Relaxed structures from a DFT study of the fcc Ir(111) / about 10 Å of melt-quenched TiN / fcc Ir(111) junction

They can include metastable forms and reference structures, such as a clean host or a free molecule. Learned potentials proposed many of the starting structures, and made any amorphous part.

One of the parted halves (Ir72N35Ti35), relaxed in r2SCAN with the first 24 atoms held:
142
Lattice="9.4182 0 0 -4.7091 8.1564 0 0 0 44" pbc="T T F"
Ir 0.431 0.392 34.237
Ir 5.141 0.392 34.237
Ir 2.786 1.751 34.237
Ir 7.495 1.751 34.237
Ir 0.431 3.111 34.237
Ir 5.141 3.111 34.237
Ir -1.923 4.47 34.237
Ir 2.786 4.47 34.237
Ir 0.431 5.829 34.237
Ir 5.141 5.829 34.237
Ir -1.923 7.189 34.237
Ir 2.786 7.189 34.237
Ir 3.571 0.392 36.457
Ir 8.28 0.392 36.457
Ir 1.216 1.751 36.457
Ir 5.925 1.751 36.457
Ir -1.138 3.111 36.457
Ir 3.571 3.111 36.457
Ir 1.216 4.47 36.457
Ir 5.925 4.47 36.457
Ir -1.138 5.829 36.457
Ir 3.571 5.829 36.457
Ir -3.493 7.189 36.457
Ir 1.216 7.189 36.457
Ir 1.388 0.609 15.155
Ir 6.237 0.646 15.307
Ir 1.459 3.325 15.407
Ir -3.253 6.095 15.433
Ir -0.896 2.052 15.534
Ir 6.219 3.354 15.451
Ir 3.755 2.005 15.623
Ir 3.846 4.722 15.597
Ir 1.518 6.061 15.603
Ir 3.849 7.398 15.582
Ir -0.793 7.425 15.695
Ir -0.909 4.719 15.756
N 3.757 0.699 17.007
Ti 0.802 1.146 17.34
Ti 7.249 0.534 17.404
Ti 5.075 3.321 17.535
Ti 2.034 3.765 17.637
Ti -2.345 6.485 17.616
Ti 4.371 5.961 17.742
Ti -1.58 3.494 17.796
Ti 0.525 6.136 17.765
N -3.794 7.542 18.249
N 6.144 4.857 18.269
N 6.063 1.928 18.451
N -0.749 1.466 18.693
N 1.82 2.168 18.73
N 3.625 4.235 18.687
N 0.428 4.425 18.696
N 1.783 7.369 18.721
Ti 4.643 0.486 18.752
N -0.931 6.86 19.123
Ti 0.311 2.834 19.884
Ti -4.559 8.143 19.854
Ti 7.207 1.634 20.087
N -1.71 3.606 20.064
Ti 3.162 2.961 20.151
Ti 5.703 4.818 20.296
Ti -0.559 5.319 20.256
N 3.823 1.171 20.352
N 4.35 6.345 20.365
Ti 2.44 6.85 20.526
Ti -1.714 7.635 20.94
N 4.762 3.502 21.348
N 1.293 0.153 21.363
N 6.29 0.446 21.411
N 1.69 3.06 21.371
N 0.985 5.732 21.372
N -2.258 5.649 21.539
N -0.802 1.874 21.651
Ti 4.761 1.551 22.092
Ti -1.862 3.575 22.152
Ti 0.818 1.683 22.529
Ti 5.067 6.882 22.468
N 3.176 7.068 22.747
Ti 1.008 7.184 22.731
N -0.89 7.886 22.705
Ti 1.371 4.365 22.925
N 6.358 2.551 23.244
Ti 7.579 0.878 23.259
Ti 4.795 3.957 23.353
Ti -1.511 6.033 23.452
N -0.937 4.172 23.707
N 3.059 4.605 23.77
N 3.983 2.057 23.897
N 5.946 5.529 23.869
N 0.649 0.181 24.001
Ti 2.765 0.657 24.184
N 0.726 5.802 24.241
N 1.24 2.793 24.312
N 1.598 8.094 24.465
Ti 2.76 6.343 24.644
Ti 6.925 3.902 25.073
Ti 5.678 1.647 25.26
Ti -3.632 6.863 25.332
N -1.682 7.192 25.283
N 7.702 1.961 25.363
Ti 3.056 3.239 25.366
Ti 0.232 4.313 25.447
Ti 0.151 1.538 25.455
N 5.047 3.569 25.515
Ti 0.229 7.174 25.604
N 3.993 6.539 26.066
Ir 2.747 1.716 27.427
Ir -1.872 4.51 27.406
Ir 7.512 1.752 27.477
Ir 5.128 3.165 27.523
Ir -1.905 7.199 27.501
Ir 5.126 0.432 27.636
Ir 2.701 4.494 27.553
Ir 2.764 7.173 27.551
Ir 0.464 0.412 27.671
Ir 0.438 3.103 27.652
Ir 0.407 5.79 27.665
Ir 5.108 5.832 27.652
Ir 3.572 0.399 29.805
Ir 8.268 0.402 29.782
Ir 5.942 1.777 29.812
Ir -1.146 3.117 29.794
Ir 3.574 3.106 29.766
Ir 5.936 4.467 29.768
Ir -1.14 5.845 29.813
Ir -3.475 7.165 29.846
Ir 1.235 7.2 29.827
Ir 1.245 1.738 29.855
Ir 1.234 4.455 29.884
Ir 3.557 5.83 29.861
Ir 2.003 0.38 32.045
Ir 6.71 0.4 32.039
Ir -0.36 1.753 32.029
Ir 4.355 1.754 32.027
Ir 6.714 3.106 32.046
Ir -0.363 4.471 32.029
Ir 4.355 4.467 32.02
Ir -2.706 5.817 32.042
Ir -0.359 7.192 32.049
Ir 4.358 7.196 32.042
Ir 2.004 3.099 32.051
Ir 2.002 5.837 32.054

One of the parted halves (Ir60N23Ti23), relaxed in r2SCAN with the first 24 atoms held:
106
Lattice="9.4182 0 0 -4.7091 8.1564 0 0 0 44" pbc="T T F"
Ir 3.139 0 6.5
Ir 7.849 0 6.5
Ir 0.785 1.359 6.5
Ir 5.494 1.359 6.5
Ir -1.57 2.719 6.5
Ir 3.139 2.719 6.5
Ir 0.785 4.078 6.5
Ir 5.494 4.078 6.5
Ir -1.57 5.438 6.5
Ir 3.139 5.438 6.5
Ir -3.924 6.797 6.5
Ir 0.785 6.797 6.5
Ir 1.57 0 8.72
Ir 6.279 0 8.72
Ir -0.785 1.359 8.72
Ir 3.924 1.359 8.72
Ir 1.57 2.719 8.72
Ir 6.279 2.719 8.72
Ir -0.785 4.078 8.72
Ir 3.924 4.078 8.72
Ir -3.139 5.438 8.72
Ir 1.57 5.438 8.72
Ir -0.785 6.797 8.72
Ir 3.924 6.797 8.72
Ir 2.35 1.357 10.911
Ir 7.073 1.358 10.909
Ir 0.002 2.726 10.921
Ir 4.709 2.73 10.91
Ir 2.355 4.075 10.925
Ir 7.06 4.083 10.912
Ir -0.005 5.436 10.921
Ir 4.72 5.443 10.93
Ir -2.357 6.791 10.922
Ir 2.357 6.792 10.916
Ir -4.696 8.153 10.919
Ir -0.009 8.153 10.901
Ir 3.122 0.009 13.124
Ir 0.798 1.357 13.138
Ir 5.487 1.353 13.077
Ir -1.562 2.717 13.121
Ir 3.124 2.707 13.135
Ir 0.778 6.796 13.108
Ir 3.17 8.138 13.106
Ir 0.803 4.085 13.16
Ir 5.483 4.096 13.156
Ir -1.577 5.401 13.155
Ir 3.148 5.43 13.152
Ir -3.907 6.812 13.199
Ir 6.27 0.059 15.278
Ir -0.747 1.384 15.311
Ir 6.261 2.712 15.252
Ir -0.845 6.812 15.285
Ir 3.948 1.345 15.364
Ir -0.769 4.071 15.449
Ir 3.903 4.063 15.386
Ir 1.575 5.515 15.386
Ir 3.96 6.749 15.437
Ir 1.567 2.737 15.517
Ir -3.11 5.487 15.554
Ir 1.591 0.084 15.683
Ti 0.259 7.492 17.337
Ti 7.8 0.024 17.356
Ti 6.888 3.565 17.44
Ti 0.932 4.596 17.599
Ti 3.343 2.221 17.669
N -3.065 5.519 17.702
Ti 0.227 1.892 17.813
Ti 4.317 4.904 17.793
Ti -3.214 7.504 18.072
N 7.658 1.953 18.3
N 5.117 3.147 18.372
N 2.612 4.069 18.379
N -0.068 5.989 18.596
N 4.28 0.509 18.721
N 1.868 7.643 18.735
N 4.546 8.141 18.773
N 1.855 1.492 18.997
N 0.179 3.474 19.038
Ti 5.97 1.512 19.088
Ti -1.767 5.51 19.274
Ti 3.317 7.079 19.94
Ti 1.975 3.324 20.034
N 4.102 5.32 20.041
N -2.571 7.076 20.031
Ti 0.561 7.102 20.073
Ti -1.241 2.861 20.182
Ti 3.197 0.716 20.259
Ti 5.19 3.791 20.439
Ti 0.572 0.452 20.69
N 3.704 2.447 20.815
N 6.424 2.015 20.947
N -1.436 4.684 21.039
N 2.018 7.098 21.497
N -0.222 2.09 21.661
N 1.751 4.423 21.705
N -0.573 7.886 21.711
N 4.448 7.38 21.845
Ti 3.638 5.421 21.927
Ti -1.814 6.304 21.998
Ti 7.595 0.72 22.119
Ti 5.015 2.104 22.314
Ti 0.049 4.149 22.305
N 4.909 4.067 22.434
Ti 0.717 7.251 22.91
N -0.533 5.726 23.316
N 6.173 0.808 23.4

One of the parted halves (Ir60N12Ti12), relaxed in r2SCAN with the first 24 atoms held:
84
Lattice="9.4182 0 0 -4.7091 8.1564 0 0 0 44" pbc="T T F"
Ir -0.511 1.125 34.82
Ir 4.198 1.125 34.82
Ir 1.843 2.484 34.82
Ir 6.552 2.484 34.82
Ir -0.511 3.844 34.82
Ir 4.198 3.844 34.82
Ir -2.866 5.203 34.82
Ir 1.843 5.203 34.82
Ir -0.511 6.562 34.82
Ir 4.198 6.562 34.82
Ir -2.866 7.922 34.82
Ir 1.843 7.922 34.82
Ir 1.058 1.125 37.04
Ir 5.767 1.125 37.04
Ir -1.296 2.484 37.04
Ir 3.413 2.484 37.04
Ir 1.058 3.844 37.04
Ir 5.767 3.844 37.04
Ir -1.296 5.203 37.04
Ir 3.413 5.203 37.04
Ir -3.651 6.562 37.04
Ir 1.058 6.562 37.04
Ir -1.296 7.922 37.04
Ir 3.413 7.922 37.04
N 1.95 2.755 23.026
N -4.168 8.106 23.036
Ti 0.322 1.781 23.64
Ti 3.457 7.558 23.555
Ti 1.491 4.49 23.712
N 2 6.32 23.774
N 7.883 1.194 24.279
Ti 2.938 2.271 24.582
N 4.597 1.354 24.75
N -0.074 3.928 24.661
Ti -3.312 7.521 24.676
N -1.578 6.743 25.012
N 6.268 3.952 25.11
N 1.237 1.306 25.244
N 2.734 4.094 25.222
N 4.345 6.712 25.151
Ti 6.292 1.956 25.295
Ti -1.564 4.925 25.658
Ti 2.404 6.164 25.792
Ti 4.774 4.75 25.927
Ti -0.233 7.926 25.889
Ti 8.53 0.353 26.125
N 1.793 8.074 26.109
Ti 0.909 3.265 26.239
Ir 4.17 1.13 28.136
Ir 6.567 2.457 28.082
Ir -0.598 3.874 28.134
Ir -2.869 5.241 28.095
Ir 1.834 5.173 28.127
Ir -0.517 6.527 28.145
Ir 4.207 6.511 28.131
Ir 1.819 7.925 28.147
Ir 4.209 3.809 28.192
Ir -2.906 7.917 28.193
Ir -0.426 1.239 28.265
Ir 1.936 2.415 28.304
Ir 5.77 1.127 30.353
Ir -1.32 2.51 30.41
Ir 1.056 3.833 30.422
Ir 5.779 3.839 30.379
Ir -1.301 5.203 30.419
Ir 3.405 5.198 30.374
Ir -3.659 6.565 30.384
Ir 1.063 6.556 30.363
Ir -1.282 7.913 30.358
Ir 3.411 7.926 30.386
Ir 1.07 1.106 30.451
Ir 3.435 2.491 30.494
Ir 2.638 1.115 32.645
Ir 7.333 1.118 32.617
Ir 0.272 2.479 32.628
Ir 4.996 2.486 32.632
Ir -2.085 3.851 32.626
Ir 2.631 3.854 32.631
Ir 0.275 5.203 32.623
Ir 4.987 5.209 32.609
Ir -2.078 6.572 32.619
Ir 2.628 6.565 32.609
Ir -4.436 7.917 32.63
Ir 0.277 7.922 32.599
